Relaxed crystal structures

AcTiGe3 (P63/mmc), relaxed in r2SCAN:
{"group": "P6_3/mmc", "cell": {"a": 6.402, "c": 6.047}, "sites": [["Ac", "2c", "1/3", "2/3", 0.25], ["Ti", "2a", 0, 0, 0], ["Ge", "6h", 0.8029, 0.6058, 0.25]]}

Ti6Ge5 (Ibam), relaxed in PBEsol:
{"group": "Ibam", "cell": {"a": 7.875, "b": 16.783, "c": 5.16}, "sites": [["Ti", "8g", 0, 0.3086, 0.25], ["Ti", "8j", 0.113, 0.1418, 0], ["Ti", "8j", 0.2421, 0.4368, 0], ["Ge", "4a", 0, 0, 0.25], ["Ge", "8j", 0.0976, 0.5677, 0], ["Ge", "8j", 0.2009, 0.7888, 0]]}

Hf2Ti3Si4 (P21/c), relaxed in r2SCAN:
{"group": "P2_1/c", "cell": {"a": 6.78, "b": 6.775, "c": 6.593, "beta": 109.1}, "sites": [["Hf", "4e", 0.309, 0.1721, 0.4355], ["Ti", "2a", 0, 0, 0], ["Ti", "4e", 0.249, 0.6783, 0.2545], ["Si", "4e", 0.0084, 0.1256, 0.6307], ["Si", "4e", 0.4219, 0.5346, 0.6416]]}

Hf2Ti3Si4 (P41212), relaxed in r2SCAN:
{"group": "P4_12_12", "cell": {"a": 6.785, "c": 12.429}, "sites": [["Hf", "8b", 0.0012, 0.3437, 0.2178], ["Ti", "8b", 0.1525, -0.004, 0.3773], ["Ti", "4a", 0.1709, 0.1709, 0], ["Si", "8b", 0.2942, 0.0453, 0.1866], ["Si", "8b", 0.3638, 0.2942, 0.3232]]}
